Relaxed structures from a DFT study of an adlayer of Cp on Si-terminated tetragonal MoSi2(112)

They can include metastable forms and reference structures, such as a clean host or a free molecule. Learned potentials proposed many of the starting structures, and made any amorphous part.

A slab (C5H5Mo32Si80), relaxed in rev-vdW-DF2 with the first 64 atoms held:
122
Lattice="12.8556 0 0 -0.0108 12.8556 0 0 0 27.5" pbc="T T F"
Si 0.033 0.033 6
Si 6.461 0.033 6
Si 3.244 3.247 6
Si 9.672 3.247 6
Si 0.028 6.461 6
Si 6.456 6.461 6
Si 3.239 9.675 6
Si 9.667 9.675 6
Si 4.03 0.817 6.673
Si 10.458 0.817 6.673
Si 0.814 4.031 6.673
Si 7.242 4.031 6.673
Si 4.025 7.245 6.673
Si 10.453 7.245 6.673
Si 0.808 10.459 6.673
Si 7.236 10.459 6.673
Mo 1.63 1.631 7.321
Mo 8.058 1.631 7.321
Mo 4.841 4.845 7.321
Mo 11.269 4.845 7.321
Mo 1.624 8.059 7.321
Mo 8.052 8.059 7.321
Mo 4.836 11.273 7.321
Mo 11.263 11.273 7.321
Si 5.657 2.445 7.968
Si 12.085 2.445 7.968
Si 2.44 5.659 7.968
Si 8.868 5.659 7.968
Si 5.652 8.873 7.968
Si 12.079 8.873 7.968
Si 2.435 12.087 7.968
Si 8.863 12.087 7.968
Si 0.015 0.015 8.641
Si 6.443 0.015 8.641
Si 3.226 3.229 8.641
Si 9.654 3.229 8.641
Si 0.01 6.443 8.641
Si 6.438 6.443 8.641
Si 3.221 9.657 8.641
Si 9.649 9.657 8.641
Mo 4.042 0.829 9.289
Mo 10.47 0.829 9.289
Mo 0.826 4.043 9.289
Mo 7.253 4.043 9.289
Mo 4.037 7.257 9.289
Mo 10.465 7.257 9.289
Mo 0.82 10.471 9.289
Mo 7.248 10.471 9.289
Si 1.642 1.643 9.937
Si 8.069 1.643 9.937
Si 4.853 4.857 9.937
Si 11.281 4.857 9.937
Si 1.636 8.071 9.937
Si 8.064 8.071 9.937
Si 4.847 11.285 9.937
Si 11.275 11.285 9.937
Si 5.639 2.427 10.609
Si 12.066 2.427 10.609
Si 2.422 5.641 10.609
Si 8.85 5.641 10.609
Si 5.633 8.855 10.609
Si 12.061 8.855 10.609
Si 2.417 12.069 10.609
Si 8.845 12.069 10.609
Mo 0.023 6.446 11.25
Mo 0.022 0.021 11.268
Mo 6.447 0.027 11.252
Mo 3.236 3.239 11.258
Mo 9.655 3.234 11.27
Mo 6.443 6.449 11.261
Mo 3.228 9.657 11.269
Mo 9.653 9.659 11.251
Si 4.027 0.821 11.847
Si 0.807 4.035 11.846
Si 7.232 4.033 11.843
Si 4.02 7.24 11.842
Si 10.451 7.239 11.847
Si 7.229 10.46 11.847
Si 10.462 0.805 11.858
Si 0.8 10.457 11.858
Si 1.648 1.637 12.697
Si 8.061 1.623 12.723
Si 11.273 4.842 12.749
Si 1.621 8.057 12.748
Si 8.056 8.053 12.713
Si 4.843 11.262 12.739
Si 4.843 4.843 12.753
Si 11.306 11.31 12.793
Mo 12.05 8.832 13.144
Mo 2.39 12.045 13.149
Mo 8.825 12.054 13.149
Mo 5.617 2.398 13.178
Mo 12.04 2.394 13.157
Mo 2.393 5.621 13.176
Mo 8.831 5.621 13.181
Mo 5.614 8.836 13.18
Si 0.022 6.437 13.845
Si 9.7 9.668 13.843
Si 6.475 12.854 13.847
Si 3.252 3.214 13.862
Si 9.682 3.189 13.873
Si 6.452 6.431 13.861
Si 3.197 9.666 13.873
Si 0.172 0.158 13.991
Si 4.08 0.617 14.319
Si 0.82 3.889 14.319
Si 7.267 3.902 14.308
Si 4.014 7.161 14.308
Si 10.45 7.188 14.318
Si 7.31 10.316 14.315
Si 0.744 10.406 14.447
Si 10.441 0.7 14.452
C 12.697 12.673 15.887
C 11.21 0.085 16.183
C 0.123 11.176 16.175
H 0.533 0.5 16.421
C 11.648 10.653 16.608
C 10.69 11.604 16.612
H 11.04 0.88 16.93
H 11.484 9.607 16.875
H 0.921 11.012 16.92
H 9.646 11.429 16.883

A slab (C5H5Mo32Si80), relaxed in rev-vdW-DF2 with the first 64 atoms held:
122
Lattice="12.8556 0 0 -0.0108 12.8556 0 0 0 27.5" pbc="T T F"
Si 0.033 0.033 6
Si 6.461 0.033 6
Si 3.244 3.247 6
Si 9.672 3.247 6
Si 0.028 6.461 6
Si 6.456 6.461 6
Si 3.239 9.675 6
Si 9.667 9.675 6
Si 4.03 0.817 6.673
Si 10.458 0.817 6.673
Si 0.814 4.031 6.673
Si 7.242 4.031 6.673
Si 4.025 7.245 6.673
Si 10.453 7.245 6.673
Si 0.808 10.459 6.673
Si 7.236 10.459 6.673
Mo 1.63 1.631 7.321
Mo 8.058 1.631 7.321
Mo 4.841 4.845 7.321
Mo 11.269 4.845 7.321
Mo 1.624 8.059 7.321
Mo 8.052 8.059 7.321
Mo 4.836 11.273 7.321
Mo 11.263 11.273 7.321
Si 5.657 2.445 7.968
Si 12.085 2.445 7.968
Si 2.44 5.659 7.968
Si 8.868 5.659 7.968
Si 5.652 8.873 7.968
Si 12.079 8.873 7.968
Si 2.435 12.087 7.968
Si 8.863 12.087 7.968
Si 0.015 0.015 8.641
Si 6.443 0.015 8.641
Si 3.226 3.229 8.641
Si 9.654 3.229 8.641
Si 0.01 6.443 8.641
Si 6.438 6.443 8.641
Si 3.221 9.657 8.641
Si 9.649 9.657 8.641
Mo 4.042 0.829 9.289
Mo 10.47 0.829 9.289
Mo 0.826 4.043 9.289
Mo 7.253 4.043 9.289
Mo 4.037 7.257 9.289
Mo 10.465 7.257 9.289
Mo 0.82 10.471 9.289
Mo 7.248 10.471 9.289
Si 1.642 1.643 9.937
Si 8.069 1.643 9.937
Si 4.853 4.857 9.937
Si 11.281 4.857 9.937
Si 1.636 8.071 9.937
Si 8.064 8.071 9.937
Si 4.847 11.285 9.937
Si 11.275 11.285 9.937
Si 5.639 2.427 10.609
Si 12.066 2.427 10.609
Si 2.422 5.641 10.609
Si 8.85 5.641 10.609
Si 5.633 8.855 10.609
Si 12.061 8.855 10.609
Si 2.417 12.069 10.609
Si 8.845 12.069 10.609
Mo 0.025 0.018 11.255
Mo 6.448 0.024 11.257
Mo 3.236 3.24 11.252
Mo 9.654 3.241 11.251
Mo 0.016 6.45 11.262
Mo 6.447 6.453 11.259
Mo 3.228 9.665 11.259
Mo 9.656 9.665 11.257
Si 4.029 0.813 11.84
Si 10.451 0.813 11.846
Si 7.244 4.022 11.847
Si 4.027 7.236 11.844
Si 10.453 7.234 11.848
Si 0.81 10.451 11.846
Si 7.238 10.452 11.848
Si 0.809 4.024 11.854
Si 8.052 1.644 12.736
Si 4.832 4.855 12.732
Si 1.614 8.07 12.731
Si 8.046 8.071 12.736
Si 4.828 11.286 12.73
Si 11.256 11.284 12.723
Si 1.621 1.658 12.75
Si 11.268 4.841 12.753
Mo 5.608 2.405 13.176
Mo 12.045 2.413 13.153
Mo 2.402 5.619 13.163
Mo 8.829 5.618 13.174
Mo 5.61 8.832 13.172
Mo 12.039 8.828 13.174
Mo 2.391 12.047 13.174
Mo 8.823 12.049 13.175
Si 0.005 6.455 13.845
Si 6.42 0.057 13.855
Si 12.852 0.071 13.855
Si 3.183 3.282 13.865
Si 9.637 3.263 13.851
Si 6.415 6.485 13.858
Si 3.199 9.702 13.858
Si 9.624 9.699 13.854
Si 3.825 0.903 14.302
Si 10.318 0.881 14.316
Si 7.045 4.111 14.321
Si 3.813 7.324 14.309
Si 10.262 7.324 14.32
Si 0.603 10.541 14.32
Si 7.03 10.544 14.324
Si 0.646 4.094 14.464
C 0.761 4.013 16.436
H 1.312 1.799 16.489
C 1.615 2.827 16.686
H 12.561 3.959 16.745
C 1.57 5.157 16.902
H 1.238 6.194 16.876
C 2.826 3.258 17.159
C 2.797 4.699 17.292
H 3.682 2.625 17.394
H 3.633 5.311 17.627

A slab (C5H5Mo32Si80), relaxed in rev-vdW-DF2 with the first 64 atoms held:
122
Lattice="12.8556 0 0 -0.0108 12.8556 0 0 0 27.5" pbc="T T F"
Si 0.033 0.033 6
Si 6.461 0.033 6
Si 3.244 3.247 6
Si 9.672 3.247 6
Si 0.028 6.461 6
Si 6.456 6.461 6
Si 3.239 9.675 6
Si 9.667 9.675 6
Si 4.03 0.817 6.673
Si 10.458 0.817 6.673
Si 0.814 4.031 6.673
Si 7.242 4.031 6.673
Si 4.025 7.245 6.673
Si 10.453 7.245 6.673
Si 0.808 10.459 6.673
Si 7.236 10.459 6.673
Mo 1.63 1.631 7.321
Mo 8.058 1.631 7.321
Mo 4.841 4.845 7.321
Mo 11.269 4.845 7.321
Mo 1.624 8.059 7.321
Mo 8.052 8.059 7.321
Mo 4.836 11.273 7.321
Mo 11.263 11.273 7.321
Si 5.657 2.445 7.968
Si 12.085 2.445 7.968
Si 2.44 5.659 7.968
Si 8.868 5.659 7.968
Si 5.652 8.873 7.968
Si 12.079 8.873 7.968
Si 2.435 12.087 7.968
Si 8.863 12.087 7.968
Si 0.015 0.015 8.641
Si 6.443 0.015 8.641
Si 3.226 3.229 8.641
Si 9.654 3.229 8.641
Si 0.01 6.443 8.641
Si 6.438 6.443 8.641
Si 3.221 9.657 8.641
Si 9.649 9.657 8.641
Mo 4.042 0.829 9.289
Mo 10.47 0.829 9.289
Mo 0.826 4.043 9.289
Mo 7.253 4.043 9.289
Mo 4.037 7.257 9.289
Mo 10.465 7.257 9.289
Mo 0.82 10.471 9.289
Mo 7.248 10.471 9.289
Si 1.642 1.643 9.937
Si 8.069 1.643 9.937
Si 4.853 4.857 9.937
Si 11.281 4.857 9.937
Si 1.636 8.071 9.937
Si 8.064 8.071 9.937
Si 4.847 11.285 9.937
Si 11.275 11.285 9.937
Si 5.639 2.427 10.609
Si 12.066 2.427 10.609
Si 2.422 5.641 10.609
Si 8.85 5.641 10.609
Si 5.633 8.855 10.609
Si 12.061 8.855 10.609
Si 2.417 12.069 10.609
Si 8.845 12.069 10.609
Mo 0.025 0.023 11.26
Mo 6.452 0.023 11.259
Mo 3.236 3.238 11.258
Mo 9.662 3.235 11.257
Mo 0.022 6.441 11.251
Mo 6.446 6.45 11.257
Mo 3.231 9.665 11.258
Mo 9.65 9.668 11.254
Si 4.02 0.819 11.847
Si 10.452 0.817 11.846
Si 0.806 4.033 11.847
Si 7.234 4.033 11.847
Si 4.012 7.247 11.846
Si 10.448 7.237 11.844
Si 7.23 10.461 11.847
Si 0.805 10.452 11.858
Si 1.643 1.625 12.735
Si 8.071 1.621 12.732
Si 4.853 4.838 12.736
Si 11.283 4.841 12.736
Si 8.064 8.052 12.721
Si 4.849 11.264 12.729
Si 11.286 11.256 12.743
Si 1.626 8.061 12.763
Mo 12.046 8.832 13.138
Mo 5.615 2.402 13.175
Mo 12.045 2.401 13.172
Mo 2.398 5.621 13.174
Mo 8.831 5.62 13.176
Mo 5.609 8.833 13.173
Mo 2.396 12.046 13.169
Mo 8.825 12.042 13.177
Si 3.24 9.654 13.841
Si 3.265 3.207 13.858
Si 9.702 3.206 13.853
Si 0.044 6.439 13.858
Si 6.482 6.418 13.853
Si 9.71 9.637 13.858
Si 0.063 12.83 13.855
Si 6.477 12.847 13.858
Si 4.109 0.597 14.316
Si 10.56 0.602 14.315
Si 0.883 3.849 14.322
Si 7.335 3.817 14.32
Si 4.111 7.048 14.317
Si 10.513 7.118 14.312
Si 7.322 10.253 14.319
Si 0.871 10.237 14.482
C 0.862 10.277 16.46
H 2.106 8.378 16.687
H 1.603 11.045 16.724
H 11.773 11.432 16.738
C 1.138 8.864 16.8
C 12.303 10.485 16.832
C 12.825 8.285 17.216
C 11.782 9.287 17.237
H 12.696 7.238 17.492
H 10.747 9.107 17.527

A slab (C5H5Mo32Si80), relaxed in rev-vdW-DF2 with the first 64 atoms held:
122
Lattice="12.8556 0 0 -0.0108 12.8556 0 0 0 27.5" pbc="T T F"
Si 0.033 0.033 6
Si 6.461 0.033 6
Si 3.244 3.247 6
Si 9.672 3.247 6
Si 0.028 6.461 6
Si 6.456 6.461 6
Si 3.239 9.675 6
Si 9.667 9.675 6
Si 4.03 0.817 6.673
Si 10.458 0.817 6.673
Si 0.814 4.031 6.673
Si 7.242 4.031 6.673
Si 4.025 7.245 6.673
Si 10.453 7.245 6.673
Si 0.808 10.459 6.673
Si 7.236 10.459 6.673
Mo 1.63 1.631 7.321
Mo 8.058 1.631 7.321
Mo 4.841 4.845 7.321
Mo 11.269 4.845 7.321
Mo 1.624 8.059 7.321
Mo 8.052 8.059 7.321
Mo 4.836 11.273 7.321
Mo 11.263 11.273 7.321
Si 5.657 2.445 7.968
Si 12.085 2.445 7.968
Si 2.44 5.659 7.968
Si 8.868 5.659 7.968
Si 5.652 8.873 7.968
Si 12.079 8.873 7.968
Si 2.435 12.087 7.968
Si 8.863 12.087 7.968
Si 0.015 0.015 8.641
Si 6.443 0.015 8.641
Si 3.226 3.229 8.641
Si 9.654 3.229 8.641
Si 0.01 6.443 8.641
Si 6.438 6.443 8.641
Si 3.221 9.657 8.641
Si 9.649 9.657 8.641
Mo 4.042 0.829 9.289
Mo 10.47 0.829 9.289
Mo 0.826 4.043 9.289
Mo 7.253 4.043 9.289
Mo 4.037 7.257 9.289
Mo 10.465 7.257 9.289
Mo 0.82 10.471 9.289
Mo 7.248 10.471 9.289
Si 1.642 1.643 9.937
Si 8.069 1.643 9.937
Si 4.853 4.857 9.937
Si 11.281 4.857 9.937
Si 1.636 8.071 9.937
Si 8.064 8.071 9.937
Si 4.847 11.285 9.937
Si 11.275 11.285 9.937
Si 5.639 2.427 10.609
Si 12.066 2.427 10.609
Si 2.422 5.641 10.609
Si 8.85 5.641 10.609
Si 5.633 8.855 10.609
Si 12.061 8.855 10.609
Si 2.417 12.069 10.609
Si 8.845 12.069 10.609
Mo 0.023 0.021 11.257
Mo 6.452 0.023 11.258
Mo 3.237 3.23 11.252
Mo 9.663 3.238 11.257
Mo 0.012 6.453 11.255
Mo 6.448 6.453 11.252
Mo 3.229 9.663 11.261
Mo 9.658 9.664 11.26
Si 4.023 0.818 11.847
Si 10.452 0.818 11.848
Si 0.808 4.025 11.845
Si 7.229 4.034 11.843
Si 10.445 7.247 11.846
Si 0.803 10.458 11.847
Si 7.226 10.462 11.844
Si 4.025 7.233 11.852
Si 1.641 1.626 12.736
Si 8.068 1.629 12.737
Si 11.277 4.837 12.725
Si 1.638 8.044 12.735
Si 8.059 8.046 12.732
Si 4.846 11.266 12.735
Si 11.273 11.268 12.734
Si 4.847 4.857 12.776
Mo 5.616 2.406 13.171
Mo 12.046 2.406 13.176
Mo 2.406 5.621 13.154
Mo 8.82 5.618 13.176
Mo 5.612 8.833 13.166
Mo 12.042 8.83 13.176
Mo 2.395 12.042 13.174
Mo 8.823 12.046 13.171
Si 3.26 3.217 13.85
Si 3.256 9.62 13.847
Si 9.684 3.206 13.853
Si 0.059 6.424 13.855
Si 6.44 6.443 13.859
Si 9.689 9.634 13.858
Si 0.034 12.853 13.852
Si 6.47 12.851 13.856
Si 4.099 0.637 14.323
Si 10.508 0.65 14.329
Si 0.873 3.896 14.316
Si 7.29 3.875 14.315
Si 10.529 7.048 14.32
Si 0.853 10.308 14.325
Si 7.311 10.257 14.31
Si 4.034 7.126 14.46
C 4.091 7.1 16.442
H 4.671 4.892 16.522
C 4.959 5.927 16.705
H 3.032 7.041 16.732
H 4.542 9.291 16.85
C 4.887 8.259 16.887
C 6.172 6.382 17.157
C 6.125 7.822 17.27
H 7.04 5.763 17.384
H 6.956 8.45 17.591

A slab (C5H5Mo32Si80), relaxed in rev-vdW-DF2 with the first 64 atoms held:
122
Lattice="12.8556 0 0 -0.0108 12.8556 0 0 0 27.5" pbc="T T F"
Si 0.033 0.033 6
Si 6.461 0.033 6
Si 3.244 3.247 6
Si 9.672 3.247 6
Si 0.028 6.461 6
Si 6.456 6.461 6
Si 3.239 9.675 6
Si 9.667 9.675 6
Si 4.03 0.817 6.673
Si 10.458 0.817 6.673
Si 0.814 4.031 6.673
Si 7.242 4.031 6.673
Si 4.025 7.245 6.673
Si 10.453 7.245 6.673
Si 0.808 10.459 6.673
Si 7.236 10.459 6.673
Mo 1.63 1.631 7.321
Mo 8.058 1.631 7.321
Mo 4.841 4.845 7.321
Mo 11.269 4.845 7.321
Mo 1.624 8.059 7.321
Mo 8.052 8.059 7.321
Mo 4.836 11.273 7.321
Mo 11.263 11.273 7.321
Si 5.657 2.445 7.968
Si 12.085 2.445 7.968
Si 2.44 5.659 7.968
Si 8.868 5.659 7.968
Si 5.652 8.873 7.968
Si 12.079 8.873 7.968
Si 2.435 12.087 7.968
Si 8.863 12.087 7.968
Si 0.015 0.015 8.641
Si 6.443 0.015 8.641
Si 3.226 3.229 8.641
Si 9.654 3.229 8.641
Si 0.01 6.443 8.641
Si 6.438 6.443 8.641
Si 3.221 9.657 8.641
Si 9.649 9.657 8.641
Mo 4.042 0.829 9.289
Mo 10.47 0.829 9.289
Mo 0.826 4.043 9.289
Mo 7.253 4.043 9.289
Mo 4.037 7.257 9.289
Mo 10.465 7.257 9.289
Mo 0.82 10.471 9.289
Mo 7.248 10.471 9.289
Si 1.642 1.643 9.937
Si 8.069 1.643 9.937
Si 4.853 4.857 9.937
Si 11.281 4.857 9.937
Si 1.636 8.071 9.937
Si 8.064 8.071 9.937
Si 4.847 11.285 9.937
Si 11.275 11.285 9.937
Si 5.639 2.427 10.609
Si 12.066 2.427 10.609
Si 2.422 5.641 10.609
Si 8.85 5.641 10.609
Si 5.633 8.855 10.609
Si 12.061 8.855 10.609
Si 2.417 12.069 10.609
Si 8.845 12.069 10.609
Mo 0.018 0.025 11.256
Mo 6.45 0.021 11.262
Mo 3.238 3.239 11.252
Mo 9.662 3.236 11.259
Mo 0.019 6.448 11.258
Mo 6.447 6.452 11.259
Mo 3.233 9.657 11.251
Mo 9.657 9.665 11.257
Si 10.45 0.819 11.846
Si 0.81 4.029 11.84
Si 7.233 4.033 11.844
Si 4.016 7.247 11.847
Si 10.445 7.247 11.848
Si 0.804 10.452 11.846
Si 7.226 10.459 11.848
Si 4.023 0.812 11.854
Si 8.069 1.62 12.73
Si 4.851 4.835 12.731
Si 11.283 4.837 12.729
Si 1.637 8.053 12.736
Si 8.065 8.053 12.736
Si 11.275 11.265 12.723
Si 1.658 1.624 12.752
Si 4.831 11.271 12.751
Mo 5.617 2.406 13.163
Mo 12.045 2.401 13.173
Mo 2.401 5.61 13.176
Mo 8.828 5.617 13.172
Mo 5.61 8.834 13.173
Mo 12.042 8.833 13.175
Mo 2.403 12.047 13.153
Mo 8.818 12.046 13.174
Si 6.456 0.009 13.844
Si 3.281 3.186 13.867
Si 9.7 3.207 13.858
Si 0.053 6.42 13.855
Si 6.48 6.42 13.858
Si 3.256 9.64 13.851
Si 9.691 9.632 13.854
Si 0.062 12.852 13.855
Si 10.544 0.608 14.32
Si 0.9 3.827 14.302
Si 7.322 3.816 14.307
Si 4.107 7.046 14.321
Si 10.539 7.038 14.323
Si 0.874 10.316 14.316
Si 7.315 10.268 14.32
Si 4.099 0.644 14.464
C 4.014 0.766 16.437
H 1.824 1.405 16.485
C 2.863 1.668 16.68
H 3.905 12.57 16.749
H 6.211 1.155 16.88
C 5.189 1.529 16.902
C 3.343 2.864 17.147
C 4.78 2.776 17.284
H 2.745 3.747 17.375
H 5.426 3.588 17.616

A slab (C10H10Mo32Si80), relaxed in rev-vdW-DF2 with the first 64 atoms held:
132
Lattice="12.8556 0 0 -0.0108 12.8556 0 0 0 27.5" pbc="T T F"
Si 0.033 0.033 6
Si 6.461 0.033 6
Si 3.244 3.247 6
Si 9.672 3.247 6
Si 0.028 6.461 6
Si 6.456 6.461 6
Si 3.239 9.675 6
Si 9.667 9.675 6
Si 4.03 0.817 6.673
Si 10.458 0.817 6.673
Si 0.814 4.031 6.673
Si 7.242 4.031 6.673
Si 4.025 7.245 6.673
Si 10.453 7.245 6.673
Si 0.808 10.459 6.673
Si 7.236 10.459 6.673
Mo 1.63 1.631 7.321
Mo 8.058 1.631 7.321
Mo 4.841 4.845 7.321
Mo 11.269 4.845 7.321
Mo 1.624 8.059 7.321
Mo 8.052 8.059 7.321
Mo 4.836 11.273 7.321
Mo 11.263 11.273 7.321
Si 5.657 2.445 7.968
Si 12.085 2.445 7.968
Si 2.44 5.659 7.968
Si 8.868 5.659 7.968
Si 5.652 8.873 7.968
Si 12.079 8.873 7.968
Si 2.435 12.087 7.968
Si 8.863 12.087 7.968
Si 0.015 0.015 8.641
Si 6.443 0.015 8.641
Si 3.226 3.229 8.641
Si 9.654 3.229 8.641
Si 0.01 6.443 8.641
Si 6.438 6.443 8.641
Si 3.221 9.657 8.641
Si 9.649 9.657 8.641
Mo 4.042 0.829 9.289
Mo 10.47 0.829 9.289
Mo 0.826 4.043 9.289
Mo 7.253 4.043 9.289
Mo 4.037 7.257 9.289
Mo 10.465 7.257 9.289
Mo 0.82 10.471 9.289
Mo 7.248 10.471 9.289
Si 1.642 1.643 9.937
Si 8.069 1.643 9.937
Si 4.853 4.857 9.937
Si 11.281 4.857 9.937
Si 1.636 8.071 9.937
Si 8.064 8.071 9.937
Si 4.847 11.285 9.937
Si 11.275 11.285 9.937
Si 5.639 2.427 10.609
Si 12.066 2.427 10.609
Si 2.422 5.641 10.609
Si 8.85 5.641 10.609
Si 5.633 8.855 10.609
Si 12.061 8.855 10.609
Si 2.417 12.069 10.609
Si 8.845 12.069 10.609
Mo 0.01 0.019 11.268
Mo 6.454 0.015 11.273
Mo 3.236 3.223 11.278
Mo 9.656 3.238 11.253
Mo 0.005 6.447 11.268
Mo 6.448 6.443 11.273
Mo 3.23 9.651 11.278
Mo 9.651 9.666 11.253
Si 10.444 0.824 11.845
Si 10.439 7.252 11.845
Si 4.024 0.822 11.875
Si 0.818 4.023 11.87
Si 7.246 4.029 11.85
Si 4.018 7.25 11.876
Si 0.813 10.451 11.87
Si 7.241 10.457 11.851
Si 1.649 1.641 12.745
Si 11.271 4.833 12.7
Si 4.855 4.853 12.666
Si 1.643 8.068 12.743
Si 4.85 11.281 12.666
Si 11.265 11.261 12.7
Si 8.064 1.625 12.762
Si 8.059 8.053 12.762
Mo 5.614 2.412 13.15
Mo 2.415 5.61 13.111
Mo 5.609 8.84 13.15
Mo 2.41 12.038 13.111
Mo 12.05 2.42 13.153
Mo 8.836 5.616 13.182
Mo 12.045 8.848 13.153
Mo 8.831 12.044 13.182
Si 0.095 0.002 13.877
Si 6.433 0.025 13.88
Si 9.69 3.218 13.852
Si 0.089 6.43 13.877
Si 6.428 6.453 13.88
Si 9.685 9.646 13.853
Si 3.406 3.407 13.979
Si 3.401 9.835 13.978
Si 10.564 0.654 14.294
Si 7.243 3.907 14.321
Si 10.559 7.081 14.294
Si 7.238 10.335 14.321
Si 0.798 3.959 14.448
Si 0.792 10.388 14.447
Si 3.983 0.723 14.458
Si 3.979 7.15 14.459
C 3.056 3.016 15.86
C 3.051 9.444 15.858
C 3.346 1.527 16.168
C 1.562 3.289 16.164
C 3.34 7.955 16.167
C 1.557 9.719 16.163
H 3.74 3.704 16.384
H 3.737 10.132 16.381
C 2.015 1.005 16.598
C 1.052 1.95 16.587
C 2.008 7.435 16.598
C 1.046 8.381 16.588
H 4.138 1.38 16.923
H 0.006 1.773 16.85
H 1.4 4.066 16.933
H 1.844 6.39 16.869
H 4.132 7.809 16.923
H 0.001 8.207 16.852
H 1.398 10.497 16.932
H 1.841 12.815 16.869

A slab (C10H10Mo32Si80), relaxed in rev-vdW-DF2 with the first 64 atoms held:
132
Lattice="12.8556 0 0 -0.0108 12.8556 0 0 0 27.5" pbc="T T F"
Si 0.033 0.033 6
Si 6.461 0.033 6
Si 3.244 3.247 6
Si 9.672 3.247 6
Si 0.028 6.461 6
Si 6.456 6.461 6
Si 3.239 9.675 6
Si 9.667 9.675 6
Si 4.03 0.817 6.673
Si 10.458 0.817 6.673
Si 0.814 4.031 6.673
Si 7.242 4.031 6.673
Si 4.025 7.245 6.673
Si 10.453 7.245 6.673
Si 0.808 10.459 6.673
Si 7.236 10.459 6.673
Mo 1.63 1.631 7.321
Mo 8.058 1.631 7.321
Mo 4.841 4.845 7.321
Mo 11.269 4.845 7.321
Mo 1.624 8.059 7.321
Mo 8.052 8.059 7.321
Mo 4.836 11.273 7.321
Mo 11.263 11.273 7.321
Si 5.657 2.445 7.968
Si 12.085 2.445 7.968
Si 2.44 5.659 7.968
Si 8.868 5.659 7.968
Si 5.652 8.873 7.968
Si 12.079 8.873 7.968
Si 2.435 12.087 7.968
Si 8.863 12.087 7.968
Si 0.015 0.015 8.641
Si 6.443 0.015 8.641
Si 3.226 3.229 8.641
Si 9.654 3.229 8.641
Si 0.01 6.443 8.641
Si 6.438 6.443 8.641
Si 3.221 9.657 8.641
Si 9.649 9.657 8.641
Mo 4.042 0.829 9.289
Mo 10.47 0.829 9.289
Mo 0.826 4.043 9.289
Mo 7.253 4.043 9.289
Mo 4.037 7.257 9.289
Mo 10.465 7.257 9.289
Mo 0.82 10.471 9.289
Mo 7.248 10.471 9.289
Si 1.642 1.643 9.937
Si 8.069 1.643 9.937
Si 4.853 4.857 9.937
Si 11.281 4.857 9.937
Si 1.636 8.071 9.937
Si 8.064 8.071 9.937
Si 4.847 11.285 9.937
Si 11.275 11.285 9.937
Si 5.639 2.427 10.609
Si 12.066 2.427 10.609
Si 2.422 5.641 10.609
Si 8.85 5.641 10.609
Si 5.633 8.855 10.609
Si 12.061 8.855 10.609
Si 2.417 12.069 10.609
Si 8.845 12.069 10.609
Mo 9.664 3.238 11.245
Mo 3.23 9.666 11.245
Mo 0.022 0.022 11.257
Mo 6.44 0.012 11.281
Mo 3.221 3.224 11.294
Mo 0.007 6.44 11.282
Mo 6.445 6.45 11.257
Mo 9.643 9.652 11.294
Si 4.024 0.82 11.875
Si 10.452 0.823 11.855
Si 0.816 4.024 11.875
Si 7.248 4.025 11.855
Si 10.446 7.247 11.875
Si 4.019 7.251 11.855
Si 0.815 10.453 11.855
Si 7.239 10.452 11.875
Si 1.631 1.632 12.708
Si 11.265 4.841 12.717
Si 4.864 4.868 12.668
Si 8.054 8.06 12.708
Si 4.832 11.269 12.717
Si 11.286 11.296 12.668
Si 8.059 1.633 12.757
Si 1.625 8.061 12.757
Mo 12.041 2.422 13.146
Mo 8.845 5.616 13.146
Mo 5.608 8.85 13.146
Mo 2.412 12.044 13.146
Mo 5.619 2.408 13.153
Mo 2.404 5.62 13.153
Mo 12.041 8.836 13.153
Mo 8.826 12.048 13.153
Si 9.668 3.248 13.843
Si 3.235 9.676 13.843
Si 6.432 0.003 13.892
Si 0.059 0.063 13.874
Si -0.002 6.431 13.892
Si 6.481 6.491 13.874
Si 3.41 3.412 13.964
Si 9.832 9.84 13.963
Si 10.432 0.757 14.321
Si 7.164 4.023 14.322
Si 3.999 7.185 14.321
Si 0.731 10.451 14.322
Si 3.993 0.737 14.457
Si 0.735 3.99 14.457
Si 10.415 7.165 14.457
Si 7.157 10.418 14.457
C 3.017 3.018 15.828
C 9.439 9.446 15.828
C 3.306 1.529 16.148
C 1.527 3.303 16.148
C 9.729 7.957 16.148
C 7.95 9.731 16.148
H 3.704 3.707 16.348
H 10.127 10.135 16.348
C 1.97 1.012 16.572
C 1.014 1.965 16.571
C 8.393 7.44 16.572
C 7.436 8.393 16.571
H 12.825 1.793 16.838
H 8.224 6.395 16.84
H 6.392 8.22 16.839
H 1.791 12.822 16.84
H 4.085 1.392 16.919
H 1.387 4.08 16.92
H 10.508 7.82 16.919
H 7.809 10.508 16.92
